Relaxed structures from a DFT study of an O vacancy holding one H in amorphous In-Ga-Zn oxide (In:Ga:Zn = 1:1:2)

They can include metastable forms and reference structures, such as a clean host or a free molecule. Learned potentials proposed many of the starting structures, and made any amorphous part.

A periodic cell (Ga18HIn18O89Zn36, charge +1), relaxed in r2SCAN:
162
Lattice="12.7859 0 0 0 12.7859 0 0 0 12.7859" pbc="T T T"
O 5.898 6.299 0.033
O 11.017 7.516 0.021
Ga 12.665 8.368 0.151
In 4.865 10.236 0.196
Zn 11.114 11.439 0.297
O 12.668 10.195 0.484
O 4.88 12.31 0.529
In 11.488 2.249 0.569
Zn 8.467 3.112 0.63
O 2.87 4.944 0.734
Zn 7.272 7.656 0.736
O 6.87 9.662 0.685
O 9.675 10.209 0.742
In 10.389 5.537 0.924
O 6.614 2.622 0.972
O 7.945 12.59 1.009
In 0.832 5.362 1.216
O 1.422 12.67 1.206
O 11.175 0.292 1.349
O 0.816 7.457 1.421
Ga 1.285 10.866 1.436
Zn 6.302 0.686 1.522
O 3.066 10.34 1.494
Ga 8.114 10.845 1.478
O 10.095 3.451 1.615
O 8.929 6.996 1.648
Zn 10.077 8.565 1.641
In 4.56 6.537 1.703
O 0.339 2.601 1.916
Ga 3.188 3.872 2.388
Zn 4.08 11.917 2.444
O 11.832 5.567 2.465
O 6.314 7.366 2.558
O 4.759 4.715 2.688
O 3.287 2.124 2.818
In 1.445 1.09 2.935
Zn 6.29 3.553 2.901
Ga 10.919 0.353 3.123
O 1.646 4.631 3.129
O 3.211 7.311 3.143
O 5.549 0.196 3.249
Zn 7.944 6.269 3.192
Zn 12.485 7.248 3.158
O 11.206 8.659 3.196
O 0.987 10.303 3.182
Zn 12.475 3.789 3.286
O 7.957 4.396 3.289
O 8.028 10.258 3.253
In 2.998 9.336 3.436
O 4.964 10.192 3.45
Zn 9.604 3.476 3.528
O 9.512 1.417 3.64
Ga 12.123 10.047 3.936
O 10.792 11.429 3.918
O 2.83 12.595 3.943
In 6.431 8.78 4.046
O 12.42 0.965 4.07
Zn 2.243 6.083 4.296
Ga 4.307 1.253 4.385
O 5.658 2.601 4.51
O 11.153 3.873 4.637
Ga 9.117 10.843 4.582
Zn 6.019 11.603 4.697
O 8.056 7.394 4.821
O 0.438 6.635 4.914
Ga 8.861 1.16 5.305
H 3.108 5.074 5.382
Zn 11.6 5.501 5.526
O 2.877 9.666 5.505
O 8.231 12.256 5.492
O 12.54 9.597 5.672
O 6.75 10.008 5.718
Zn 2.975 11.607 5.674
O 5.091 7.492 5.827
O 4.796 12.571 5.816
Ga 12.161 1.136 5.863
O 3.382 1.941 5.926
O 8.073 2.67 5.971
Ga 6.277 3.141 6.115
Zn 9.375 8.079 6.113
O 9.687 10.009 6.136
Zn 6.971 6.564 6.187
Zn 4.387 5.696 6.251
O 10.383 1.396 6.46
O 6.185 4.915 6.574
O 11.012 7.164 6.637
In 0.405 7.888 6.627
Ga 3.768 8.55 6.646
O 0.547 2.232 6.789
O 12.704 12.441 6.763
Zn 9.508 3.428 6.893
In 2.506 3.423 6.956
In 11.615 10.756 7.086
O 10.928 4.556 7.22
O 2.372 7.508 7.276
Zn 8.478 11.334 7.287
Ga 6.553 9.271 7.386
In 4.31 0.718 7.61
O 1.03 4.74 7.641
O 7.726 7.801 7.563
O 2.622 11.953 7.622
O 5.703 2.402 7.754
Zn 1.222 0.653 7.96
O 3.777 4.92 8.008
O 4.819 9.248 7.992
In 12.345 3.378 8.247
O 10.212 11.565 8.37
In 9.973 0.848 8.521
O 0.29 9.925 8.491
O 7.923 0.294 8.553
O 2.78 1.975 8.584
In 10.981 6.177 8.562
O 7.356 10.427 8.566
O 9.127 2.803 8.788
In 2.12 6.05 8.839
O 0.058 7.15 8.757
Ga 1.731 11.027 9.009
O 11.791 1.541 9.18
In 7.12 2.125 9.229
Zn 5.291 4.769 9.205
O 5.136 12.453 9.289
Zn 7.767 7.268 9.424
Zn 4.549 10.49 9.452
Ga 6.938 11.872 9.707
O 9.399 6.186 9.842
Ga 12.529 8.702 9.778
O 1.065 12.555 9.796
O 11.521 4.392 9.911
O 6.14 6.334 9.955
O 10.747 8.983 10.063
O 2.801 10.076 10.113
Zn 10.092 10.815 10.21
Ga 3.079 2.616 10.265
O 7.214 3.808 10.509
O 1.865 4.028 10.476
Ga 12.364 0.467 10.584
In 9.507 3.914 10.582
O 3.122 6.643 10.567
O 4.543 3.702 10.798
O 8.378 11.523 10.932
O 5.758 10.647 11.009
O 6.665 1.089 11.094
Zn 0.118 3.796 11.172
Zn 5.021 7.217 11.229
Zn 2.599 8.498 11.232
O 11.137 12.108 11.241
Zn 9.864 7.683 11.26
O 7.956 8.014 11.344
O 0.689 8.327 11.284
Zn 4.906 0.13 11.411
O 3.314 1.29 11.494
Zn 3.198 5.002 11.643
Zn 7.185 5.533 11.568
Zn 7.533 9.859 11.553
O 0.145 1.77 11.802
Zn 6.003 2.872 11.905
Zn 8.495 0.448 12.028
O 9.597 2.121 11.954
O 8.863 4.893 12.36
Zn 1.805 0.89 12.481
O 4.109 8.381 12.464
O 12.156 4.504 12.753

A periodic cell (Ga18HIn18O89Zn36, charge +1), relaxed in HSE06:
162
Lattice="12.7859 0 0 0 12.7859 0 0 0 12.7859" pbc="T T T"
O 5.885 6.315 0.048
O 11.023 7.518 0.011
Ga 12.672 8.365 0.135
In 4.87 10.24 0.208
Zn 11.138 11.431 0.305
O 12.694 10.184 0.495
In 11.483 2.234 0.586
Zn 8.475 3.119 0.624
O 4.879 12.294 0.55
O 2.847 4.911 0.727
Zn 7.281 7.667 0.731
O 6.874 9.672 0.679
O 9.69 10.209 0.753
In 10.401 5.537 0.911
O 6.624 2.607 0.97
O 7.946 12.581 1.007
In 0.831 5.368 1.21
O 1.448 12.651 1.228
O 11.186 0.286 1.366
O 0.813 7.446 1.401
Zn 6.307 0.671 1.533
O 3.078 10.324 1.513
Ga 1.3 10.848 1.461
Ga 8.13 10.842 1.471
O 10.106 3.455 1.605
O 8.94 6.994 1.636
Zn 10.096 8.561 1.643
In 4.601 6.512 1.749
O 0.319 2.579 1.932
Ga 3.165 3.867 2.373
O 11.828 5.575 2.449
Zn 4.063 11.935 2.445
O 6.33 7.379 2.565
O 4.744 4.69 2.683
O 3.263 2.13 2.83
In 1.439 1.087 2.936
Zn 6.289 3.543 2.907
Ga 10.941 0.35 3.138
O 1.634 4.638 3.115
Zn 12.489 7.248 3.143
O 3.222 7.306 3.126
Zn 7.964 6.275 3.191
O 11.222 8.664 3.199
O 1.003 10.274 3.196
O 5.535 0.202 3.256
Zn 12.461 3.803 3.273
O 7.955 4.401 3.26
O 8.058 10.267 3.252
In 3.034 9.325 3.439
O 4.988 10.181 3.443
Zn 9.595 3.47 3.515
O 9.534 1.409 3.648
O 10.813 11.427 3.926
O 2.82 12.607 3.948
In 6.485 8.811 4.022
Ga 12.138 10.041 3.95
O 12.434 0.961 4.09
Zn 2.231 6.083 4.283
Ga 4.296 1.26 4.392
O 5.66 2.591 4.515
O 11.137 3.89 4.626
Ga 9.137 10.857 4.587
Zn 5.981 11.597 4.696
O 8.053 7.405 4.819
O 0.429 6.638 4.915
Ga 8.878 1.167 5.308
H 3.084 5.058 5.388
Zn 11.58 5.504 5.526
O 2.906 9.671 5.49
O 8.265 12.264 5.5
O 12.534 9.595 5.691
O 6.748 10.013 5.71
Zn 2.962 11.614 5.677
O 5.066 7.481 5.837
O 4.78 12.584 5.815
Ga 12.169 1.144 5.877
O 3.387 1.965 5.939
O 8.088 2.678 5.955
Ga 6.293 3.14 6.108
Zn 9.364 8.087 6.127
O 9.696 10.013 6.136
Zn 4.393 5.677 6.236
Zn 6.939 6.596 6.183
O 10.393 1.412 6.466
O 6.191 4.915 6.525
O 10.995 7.149 6.642
In 0.377 7.877 6.62
Ga 3.763 8.551 6.647
O 0.544 2.237 6.816
O 12.694 12.447 6.769
Zn 9.514 3.428 6.905
In 2.511 3.419 6.991
In 11.617 10.768 7.09
O 10.944 4.551 7.233
O 2.344 7.535 7.273
Zn 8.489 11.337 7.288
Ga 6.546 9.289 7.381
In 4.32 0.733 7.598
O 7.705 7.815 7.565
O 2.611 11.963 7.62
O 5.728 2.404 7.749
O 1.046 4.722 7.689
Zn 1.233 0.658 7.96
O 3.773 4.93 8.002
O 4.817 9.25 7.986
In 12.344 3.38 8.265
O 10.218 11.585 8.362
In 9.973 0.862 8.511
O 0.268 9.944 8.502
O 7.939 0.318 8.558
O 2.806 1.97 8.591
In 10.981 6.166 8.565
O 7.34 10.45 8.555
O 0.039 7.158 8.742
O 9.12 2.813 8.794
In 2.129 6.079 8.812
Ga 1.712 11.04 8.998
O 11.767 1.556 9.2
In 7.124 2.134 9.231
Zn 5.249 4.769 9.235
O 5.147 12.459 9.241
Zn 7.761 7.253 9.421
Zn 4.545 10.519 9.429
Ga 6.941 11.902 9.694
O 9.404 6.192 9.83
Ga 12.515 8.707 9.77
O 1.048 12.565 9.788
O 11.511 4.382 9.921
O 6.142 6.308 9.972
O 10.742 8.991 10.064
O 2.796 10.088 10.074
Zn 10.095 10.829 10.2
Ga 3.081 2.577 10.285
O 7.228 3.778 10.545
O 1.858 3.962 10.509
Ga 12.351 0.468 10.584
In 9.507 3.901 10.591
O 3.105 6.623 10.554
O 4.537 3.676 10.804
O 8.373 11.524 10.917
O 5.734 10.718 11.015
O 6.659 1.065 11.069
Zn 0.104 3.773 11.186
Zn 5.014 7.21 11.232
Zn 2.595 8.512 11.19
O 11.149 12.094 11.248
Zn 9.854 7.695 11.254
O 7.943 8.031 11.33
O 0.684 8.337 11.267
Zn 4.912 0.082 11.412
O 3.315 1.242 11.497
Zn 7.498 9.876 11.535
Zn 3.167 4.976 11.635
Zn 7.177 5.519 11.582
O 0.127 1.745 11.824
Zn 6.002 2.834 11.905
Zn 8.486 0.441 12.024
O 9.599 2.118 11.957
O 8.879 4.901 12.352
O 4.115 8.435 12.394
Zn 1.793 0.872 12.488
O 12.166 4.507 12.763

A periodic cell (Ga18HIn18O89Zn36, net moment 1 μB), relaxed in r2SCAN:
162
Lattice="12.7859 0 0 0 12.7859 0 0 0 12.7859" pbc="T T T"
O 5.894 6.314 0.039
O 11.031 7.521 0.035
Ga 12.69 8.358 0.152
In 4.876 10.248 0.17
Zn 11.14 11.441 0.304
O 12.687 10.181 0.507
O 4.869 12.316 0.515
In 11.523 2.272 0.569
Zn 8.488 3.114 0.677
O 2.913 4.905 0.719
Zn 7.298 7.655 0.744
O 6.877 9.668 0.688
O 9.695 10.215 0.764
In 10.414 5.54 0.941
O 6.635 2.596 0.976
O 7.957 12.578 1.024
In 0.872 5.321 1.178
O 1.446 12.656 1.171
O 11.193 0.308 1.344
O 0.861 7.426 1.394
Ga 1.314 10.853 1.445
Zn 6.303 0.666 1.518
O 3.092 10.312 1.508
Ga 8.124 10.834 1.494
O 10.13 3.46 1.642
In 4.609 6.486 1.743
O 8.948 6.992 1.7
Zn 10.092 8.567 1.653
O 0.413 2.621 1.882
Ga 3.234 3.838 2.378
O 11.899 5.551 2.433
Zn 4.1 11.864 2.464
O 6.346 7.355 2.576
O 4.825 4.644 2.67
O 3.334 2.091 2.812
In 1.484 1.069 2.907
Zn 6.344 3.476 2.963
Ga 10.91 0.366 3.116
O 1.714 4.615 3.148
Zn 12.527 7.233 3.139
O 5.562 0.132 3.235
Zn 7.951 6.252 3.248
O 3.244 7.271 3.159
O 11.25 8.647 3.182
O 1.014 10.282 3.192
Zn 12.567 3.79 3.296
O 7.995 4.375 3.339
O 8.056 10.228 3.271
In 3.027 9.302 3.458
O 4.986 10.147 3.478
O 9.513 1.432 3.646
Zn 9.668 3.482 3.575
Ga 12.141 10.041 3.941
O 10.807 11.43 3.906
O 2.841 12.56 3.94
O 12.449 0.953 4.018
In 6.467 8.759 4.083
Zn 2.225 6.07 4.332
Ga 4.351 1.223 4.389
O 5.816 2.43 4.534
O 11.251 3.883 4.625
Ga 9.132 10.878 4.589
Zn 6.074 11.62 4.731
O 0.419 6.633 4.915
O 7.968 7.313 4.929
Ga 8.856 1.226 5.333
H 5.212 4.532 5.476
Zn 11.486 5.516 5.543
O 2.918 9.629 5.533
O 8.201 12.282 5.458
O 12.53 9.598 5.683
Zn 2.983 11.584 5.685
Ga 12.181 1.06 5.815
O 6.737 9.997 5.751
O 4.795 12.566 5.822
O 3.371 1.952 5.884
O 5.094 7.396 5.934
O 8.05 2.651 6.08
Ga 6.255 3.264 6.141
Zn 4.187 5.663 6.058
O 9.673 10.021 6.14
Zn 9.306 8.088 6.167
O 10.42 1.197 6.389
Zn 6.886 6.507 6.395
O 10.985 7.177 6.633
In 0.384 7.876 6.629
O 0.502 2.228 6.742
Ga 3.769 8.508 6.708
O 0.019 12.391 6.709
In 2.436 3.432 6.888
In 11.605 10.786 7.083
Zn 8.844 3.989 7.233
O 10.664 4.583 7.209
O 7.007 4.793 7.26
O 2.34 7.511 7.324
Zn 8.459 11.38 7.274
Ga 6.558 9.308 7.44
In 4.298 0.759 7.592
O 0.942 4.721 7.641
O 7.735 7.861 7.636
O 2.639 11.967 7.626
O 5.628 2.487 7.786
O 3.781 4.951 7.892
Zn 1.213 0.682 7.951
O 4.819 9.246 8.032
In 12.144 3.368 8.08
In 9.919 0.914 8.421
O 10.201 11.607 8.361
O 7.883 0.336 8.536
O 2.744 2.009 8.542
O 0.271 9.948 8.498
In 10.969 6.178 8.57
O 7.346 10.498 8.579
In 2.107 5.989 8.839
O 0.031 7.16 8.761
O 9.091 2.823 8.86
Zn 5.444 4.769 8.961
Ga 1.714 11.053 8.993
O 11.753 1.538 9.123
In 7.076 2.156 9.24
O 5.112 12.499 9.285
Zn 4.537 10.546 9.446
Zn 7.774 7.252 9.471
Ga 6.93 11.935 9.738
Ga 12.514 8.717 9.776
O 1.047 12.584 9.779
O 11.51 4.365 9.855
O 9.416 6.2 9.889
O 6.152 6.3 9.96
O 10.736 9.011 10.078
O 2.791 10.117 10.104
Ga 3.105 2.654 10.213
Zn 10.092 10.854 10.191
Ga 12.327 0.492 10.543
O 1.9 4.076 10.458
O 3.123 6.645 10.544
O 7.27 3.767 10.611
In 9.528 3.901 10.647
O 4.596 3.708 10.711
O 8.391 11.548 10.941
O 5.774 10.691 10.994
O 6.67 1.057 11.086
Zn 0.128 3.799 11.089
Zn 5.027 7.213 11.197
Zn 2.602 8.504 11.172
Zn 9.871 7.703 11.278
O 0.689 8.341 11.273
O 11.163 12.099 11.251
Zn 4.878 0.156 11.408
O 7.96 8.032 11.385
O 3.302 1.334 11.467
Zn 7.541 9.884 11.549
Zn 3.279 5 11.618
Zn 7.161 5.492 11.591
O 0.135 1.786 11.761
Zn 6.001 2.861 11.912
Zn 8.52 0.453 12.049
O 9.627 2.118 12.002
Zn 1.784 0.892 12.434
O 8.872 4.907 12.407
O 4.127 8.425 12.375
O 12.172 4.494 12.704

A periodic cell (Ga18HIn18O89Zn36, net moment 1 μB), relaxed in HSE06:
162
Lattice="12.7859 0 0 0 12.7859 0 0 0 12.7859" pbc="T T T"
O 5.88 6.328 0.049
O 11.033 7.521 0.019
Ga 12.692 8.357 0.135
In 4.877 10.25 0.182
Zn 11.163 11.435 0.308
O 12.712 10.173 0.517
O 4.877 12.301 0.544
In 11.519 2.26 0.584
Zn 8.494 3.115 0.66
O 2.876 4.87 0.714
Zn 7.302 7.665 0.732
O 6.879 9.679 0.677
O 9.709 10.213 0.765
In 10.421 5.539 0.922
O 6.644 2.59 0.981
O 7.961 12.571 1.017
In 0.864 5.331 1.177
O 1.465 12.638 1.198
O 11.202 0.305 1.356
O 0.85 7.417 1.374
Zn 6.316 0.659 1.534
O 3.106 10.3 1.524
Ga 1.33 10.836 1.469
Ga 8.141 10.832 1.478
O 10.133 3.464 1.627
Zn 10.109 8.562 1.649
O 8.957 6.99 1.678
In 4.647 6.478 1.782
O 0.395 2.594 1.899
Ga 3.209 3.842 2.368
O 11.887 5.559 2.416
Zn 4.106 11.882 2.477
O 6.361 7.376 2.577
O 4.809 4.631 2.651
O 3.312 2.108 2.838
In 1.487 1.065 2.916
Zn 6.342 3.486 2.976
Ga 10.939 0.363 3.127
O 1.698 4.628 3.134
Zn 12.521 7.234 3.125
O 3.256 7.277 3.138
Zn 7.972 6.266 3.241
O 11.261 8.657 3.183
O 1.032 10.255 3.206
O 5.564 0.157 3.254
Zn 12.556 3.801 3.283
O 7.994 4.388 3.339
O 8.089 10.237 3.258
In 3.067 9.299 3.461
O 5.012 10.153 3.469
O 9.537 1.421 3.649
Zn 9.659 3.475 3.556
O 10.832 11.428 3.911
O 2.846 12.574 3.948
O 12.469 0.944 4.038
In 6.521 8.803 4.048
Ga 12.159 10.034 3.953
Zn 2.215 6.079 4.317
Ga 4.35 1.244 4.404
O 5.809 2.455 4.553
O 11.236 3.892 4.609
Ga 9.157 10.881 4.584
Zn 6.068 11.637 4.743
O 0.407 6.638 4.914
O 7.979 7.35 4.907
Ga 8.876 1.21 5.328
H 5.167 4.508 5.469
Zn 11.484 5.507 5.544
O 2.951 9.635 5.519
O 8.224 12.273 5.451
O 12.523 9.592 5.7
O 6.737 10.003 5.741
Zn 2.991 11.592 5.692
Ga 12.195 1.064 5.83
O 4.795 12.59 5.831
O 3.375 1.972 5.909
O 5.078 7.388 5.966
O 8.056 2.607 6.091
Zn 4.201 5.654 6.088
O 9.688 10.026 6.135
Ga 6.28 3.275 6.154
Zn 9.306 8.097 6.176
O 10.433 1.192 6.389
Zn 6.889 6.528 6.361
O 10.972 7.16 6.64
In 0.359 7.864 6.622
Ga 3.761 8.508 6.71
O 0.02 12.391 6.713
O 0.5 2.229 6.772
In 2.442 3.425 6.934
In 11.612 10.796 7.088
Zn 8.866 3.969 7.206
O 10.691 4.567 7.221
O 7.059 4.798 7.165
O 2.312 7.539 7.33
Zn 8.472 11.367 7.268
Ga 6.544 9.312 7.425
In 4.312 0.782 7.59
O 7.721 7.871 7.627
O 2.639 11.973 7.629
O 0.954 4.706 7.681
O 5.641 2.525 7.814
Zn 1.232 0.681 7.949
O 3.759 4.95 7.915
O 4.814 9.254 8.024
In 12.153 3.367 8.109
O 10.206 11.622 8.348
In 9.914 0.925 8.404
O 7.895 0.35 8.539
O 0.25 9.963 8.508
O 2.765 2 8.559
In 10.966 6.164 8.569
O 7.329 10.507 8.56
In 2.102 6.016 8.823
O 0.009 7.165 8.75
O 9.084 2.828 8.863
Zn 5.371 4.728 9.037
Ga 1.696 11.063 8.985
O 11.721 1.552 9.144
In 7.086 2.155 9.245
O 5.129 12.51 9.244
Zn 4.527 10.575 9.422
Zn 7.759 7.226 9.451
Ga 6.931 11.946 9.714
Ga 12.498 8.72 9.768
O 1.022 12.59 9.767
O 11.496 4.361 9.869
O 9.415 6.206 9.87
O 6.141 6.271 9.965
O 10.73 9.017 10.078
O 2.783 10.133 10.076
Ga 3.094 2.614 10.245
Zn 10.093 10.865 10.179
Ga 12.31 0.492 10.541
O 1.886 4.018 10.485
O 3.097 6.629 10.54
O 7.262 3.752 10.626
In 9.521 3.887 10.646
O 4.574 3.682 10.738
O 8.38 11.543 10.921
O 5.746 10.752 10.998
O 6.662 1.051 11.075
Zn 0.111 3.782 11.106
Zn 2.596 8.52 11.14
Zn 5.014 7.202 11.196
Zn 9.855 7.712 11.265
O 0.682 8.354 11.257
O 11.167 12.09 11.253
Zn 4.891 0.114 11.416
O 7.939 8.04 11.363
O 3.299 1.28 11.474
Zn 7.502 9.892 11.525
Zn 3.234 4.98 11.617
Zn 7.157 5.491 11.596
O 0.118 1.762 11.779
Zn 6 2.834 11.919
Zn 8.506 0.445 12.038
O 9.623 2.116 11.997
O 4.134 8.472 12.314
Zn 1.769 0.874 12.448
O 8.884 4.911 12.389
O 12.179 4.491 12.718

A periodic cell (Ga18HIn18O89Zn36, charge -1), relaxed in r2SCAN:
162
Lattice="12.7859 0 0 0 12.7859 0 0 0 12.7859" pbc="T T T"
O 11.03 7.53 0.046
O 5.879 6.324 0.07
Ga 12.686 8.373 0.148
In 4.864 10.268 0.149
Zn 11.126 11.436 0.293
O 12.678 10.193 0.509
O 4.831 12.329 0.483
In 11.512 2.248 0.562
Zn 8.478 3.133 0.709
O 2.929 4.916 0.716
O 6.858 9.675 0.689
Zn 7.276 7.668 0.773
O 9.683 10.216 0.786
O 6.624 2.576 0.962
In 10.417 5.547 0.951
O 7.929 12.567 1.019
In 0.889 5.374 1.177
O 1.447 12.647 1.159
O 11.166 0.289 1.345
O 0.867 7.467 1.398
Zn 6.265 0.65 1.494
O 3.083 10.292 1.518
Ga 1.31 10.847 1.453
Ga 8.107 10.828 1.515
O 10.148 3.457 1.637
O 8.937 7 1.711
Zn 10.093 8.564 1.669
In 4.585 6.456 1.784
O 0.38 2.568 1.885
Ga 3.207 3.82 2.372
O 11.896 5.576 2.433
Zn 4.078 11.813 2.481
O 6.328 7.334 2.603
O 4.806 4.606 2.689
O 3.318 2.071 2.796
In 1.471 1.047 2.911
Zn 6.324 3.441 2.966
Ga 10.899 0.347 3.12
O 1.67 4.602 3.09
O 5.543 0.092 3.211
O 7.99 4.353 3.224
O 3.188 7.195 3.181
Zn 12.565 7.233 3.168
O 11.255 8.629 3.193
O 1.001 10.268 3.196
Zn 12.537 3.791 3.253
Zn 7.941 6.236 3.255
O 8.017 10.236 3.29
In 2.996 9.226 3.456
O 4.956 10.095 3.506
O 9.502 1.419 3.639
Zn 9.652 3.472 3.569
O 10.787 11.412 3.913
O 2.827 12.531 3.932
O 12.437 0.916 4.025
Ga 12.129 10.031 3.954
In 6.398 8.685 4.159
Ga 4.344 1.191 4.382
O 5.81 2.393 4.53
Zn 2.249 5.865 4.483
O 11.234 3.875 4.604
Ga 9.106 10.869 4.603
Zn 6.067 11.578 4.706
O 0.412 6.598 4.932
O 7.952 7.258 4.96
Ga 8.848 1.239 5.331
H 5.542 4.682 5.527
Zn 11.494 5.499 5.541
O 2.912 9.591 5.53
O 8.196 12.295 5.469
O 12.53 9.59 5.697
Zn 2.998 11.546 5.674
Ga 12.171 1.089 5.819
O 6.755 9.985 5.759
O 4.801 12.527 5.807
O 3.345 1.902 5.853
O 5.108 7.379 5.913
O 8.091 2.739 6.005
Zn 4.153 5.594 5.953
Ga 6.282 3.275 6.114
O 9.665 10.016 6.149
Zn 9.29 8.077 6.178
O 10.405 1.204 6.39
Zn 6.874 6.465 6.452
O 10.963 7.163 6.632
In 0.382 7.85 6.635
O 0.506 2.272 6.697
In 2.455 3.549 6.688
Ga 3.771 8.469 6.705
O 0.005 12.425 6.73
In 11.608 10.8 7.082
O 10.709 4.564 7.22
Zn 8.88 3.998 7.263
Zn 8.454 11.402 7.282
O 7.078 4.804 7.425
O 2.325 7.563 7.397
Ga 6.564 9.314 7.455
In 4.288 0.78 7.551
O 2.637 11.973 7.602
O 5.674 2.444 7.718
O 0.964 4.743 7.673
O 7.733 7.865 7.656
Zn 1.261 0.735 7.908
O 3.877 4.983 7.901
O 4.821 9.235 8.023
In 12.209 3.38 8.113
In 9.929 0.924 8.426
O 10.199 11.617 8.359
O 7.888 0.354 8.534
O 2.754 2.075 8.471
O 0.252 9.993 8.521
In 10.976 6.17 8.574
O 7.338 10.52 8.584
In 2.187 5.967 8.829
O 0.006 7.186 8.757
O 9.097 2.821 8.875
Zn 5.526 4.841 8.927
Ga 1.712 11.083 8.98
O 11.762 1.551 9.121
In 7.071 2.185 9.227
O 5.098 12.511 9.261
Zn 4.537 10.559 9.42
Zn 7.794 7.264 9.493
Ga 6.922 11.966 9.743
Ga 12.504 8.733 9.772
O 1.078 12.631 9.756
O 11.51 4.363 9.882
O 9.431 6.207 9.907
O 6.179 6.325 10.014
O 10.73 9.031 10.098
O 2.789 10.146 10.093
Ga 3.113 2.673 10.156
Zn 10.093 10.871 10.19
Ga 12.351 0.501 10.53
O 1.911 4.084 10.464
O 7.283 3.764 10.635
O 3.135 6.649 10.56
O 4.609 3.699 10.708
In 9.528 3.904 10.663
O 8.396 11.563 10.942
O 5.778 10.71 10.976
O 6.664 1.046 11.059
Zn 0.145 3.819 11.11
Zn 2.596 8.515 11.135
Zn 5.026 7.228 11.221
O 11.191 12.102 11.24
Zn 9.874 7.716 11.29
O 0.684 8.359 11.269
Zn 4.849 0.167 11.37
O 3.284 1.349 11.425
O 7.97 8.055 11.401
Zn 3.307 4.988 11.616
Zn 7.154 5.492 11.626
Zn 7.54 9.902 11.553
O 0.136 1.792 11.762
Zn 5.989 2.853 11.906
O 9.618 2.117 12.015
Zn 8.503 0.463 12.057
O 4.114 8.463 12.346
Zn 1.794 0.902 12.432
O 8.87 4.913 12.426
O 12.196 4.519 12.72

A periodic cell (Ga18HIn18O89Zn36, charge -1), relaxed in HSE06:
162
Lattice="12.7859 0 0 0 12.7859 0 0 0 12.7859" pbc="T T T"
O 11.035 7.532 0.036
O 5.867 6.333 0.077
Ga 12.69 8.373 0.132
In 4.865 10.263 0.161
Zn 11.145 11.429 0.301
O 12.7 10.185 0.516
O 4.833 12.308 0.508
In 11.503 2.233 0.576
Zn 8.481 3.138 0.694
O 2.903 4.894 0.712
O 6.858 9.683 0.685
Zn 7.28 7.673 0.762
O 9.693 10.213 0.795
In 10.426 5.546 0.931
O 6.631 2.569 0.966
O 7.928 12.556 1.019
In 0.886 5.385 1.172
O 1.469 12.631 1.181
O 11.174 0.283 1.362
O 0.861 7.461 1.378
Zn 6.274 0.642 1.508
O 3.093 10.282 1.536
Ga 1.32 10.833 1.477
Ga 8.118 10.822 1.512
O 10.151 3.463 1.623
O 8.945 6.995 1.692
Zn 10.109 8.558 1.671
In 4.613 6.448 1.813
O 0.354 2.546 1.901
Ga 3.185 3.825 2.362
O 11.887 5.587 2.414
Zn 4.061 11.847 2.473
O 6.34 7.348 2.602
O 4.789 4.597 2.675
O 3.291 2.085 2.81
In 1.464 1.048 2.914
Zn 6.317 3.448 2.975
Ga 10.922 0.342 3.136
O 1.652 4.61 3.073
O 5.529 0.111 3.224
Zn 12.518 3.806 3.238
O 7.983 4.36 3.222
Zn 7.955 6.244 3.245
O 3.204 7.204 3.163
Zn 12.564 7.234 3.156
O 11.265 8.636 3.199
O 1.011 10.244 3.211
O 8.043 10.237 3.288
In 3.033 9.226 3.459
O 4.983 10.092 3.502
O 9.523 1.41 3.646
Zn 9.64 3.463 3.552
O 10.805 11.408 3.923
O 2.818 12.544 3.934
O 12.451 0.911 4.046
Ga 12.141 10.024 3.971
In 6.443 8.71 4.137
Ga 4.332 1.204 4.393
O 5.787 2.414 4.546
Zn 2.228 5.859 4.478
O 11.213 3.892 4.588
Ga 9.12 10.877 4.606
Zn 6.025 11.569 4.703
O 0.398 6.601 4.934
O 7.954 7.273 4.948
Ga 8.868 1.236 5.334
H 5.583 4.701 5.515
Zn 11.473 5.496 5.542
O 2.938 9.599 5.518
O 8.226 12.297 5.476
O 12.524 9.581 5.718
Zn 2.987 11.557 5.68
Ga 12.181 1.096 5.835
O 6.757 9.989 5.75
O 4.789 12.54 5.811
O 3.336 1.906 5.87
Zn 4.166 5.584 5.949
O 5.096 7.376 5.924
O 8.1 2.731 5.995
Ga 6.299 3.274 6.123
O 9.676 10.019 6.148
Zn 9.284 8.085 6.186
O 10.416 1.219 6.397
Zn 6.868 6.473 6.434
O 10.943 7.143 6.631
In 0.361 7.834 6.632
O 0.502 2.277 6.725
In 2.464 3.548 6.709
Ga 3.766 8.468 6.701
O 0 12.428 6.737
In 11.617 10.808 7.088
O 10.725 4.551 7.238
Zn 8.889 3.979 7.264
Zn 8.466 11.394 7.283
O 7.092 4.807 7.411
O 2.309 7.57 7.387
Ga 6.553 9.317 7.441
In 4.297 0.792 7.548
O 7.717 7.872 7.648
O 2.631 11.98 7.607
O 5.696 2.446 7.727
O 0.988 4.727 7.716
Zn 1.278 0.743 7.91
O 3.89 4.977 7.903
O 4.817 9.239 8.013
In 12.219 3.386 8.138
O 10.207 11.632 8.349
In 9.93 0.932 8.416
O 7.903 0.361 8.542
O 2.781 2.07 8.481
O 0.234 10.014 8.535
In 10.972 6.162 8.573
O 7.327 10.523 8.569
O 12.76 7.204 8.734
In 2.223 5.974 8.805
O 9.087 2.816 8.883
Zn 5.548 4.838 8.912
Ga 1.695 11.099 8.979
O 11.736 1.569 9.142
In 7.074 2.174 9.239
O 5.114 12.515 9.224
Zn 4.528 10.577 9.399
Zn 7.791 7.26 9.483
Ga 6.924 11.969 9.722
Ga 12.489 8.739 9.763
O 1.057 12.643 9.751
O 11.498 4.359 9.894
O 9.436 6.221 9.893
O 6.182 6.315 10.018
O 10.726 9.045 10.103
O 2.783 10.158 10.067
Ga 3.117 2.642 10.177
Zn 10.095 10.887 10.183
Ga 12.334 0.506 10.531
O 1.906 4.032 10.488
O 7.282 3.749 10.642
O 3.119 6.635 10.554
O 4.598 3.674 10.736
In 9.525 3.887 10.664
O 8.386 11.56 10.928
O 5.753 10.759 10.981
O 6.654 1.04 11.054
Zn 0.136 3.808 11.124
Zn 2.59 8.526 11.104
Zn 5.013 7.214 11.22
O 11.194 12.099 11.248
Zn 9.867 7.728 11.282
O 0.676 8.368 11.252
Zn 4.857 0.126 11.374
O 3.282 1.297 11.421
O 7.96 8.069 11.389
Zn 7.509 9.914 11.541
Zn 3.283 4.963 11.612
Zn 7.15 5.489 11.622
O 0.118 1.774 11.784
Zn 5.984 2.833 11.911
O 9.614 2.114 12.015
Zn 8.484 0.455 12.053
O 4.117 8.5 12.295
Zn 1.781 0.884 12.435
O 8.883 4.916 12.408
O 12.206 4.526 12.729
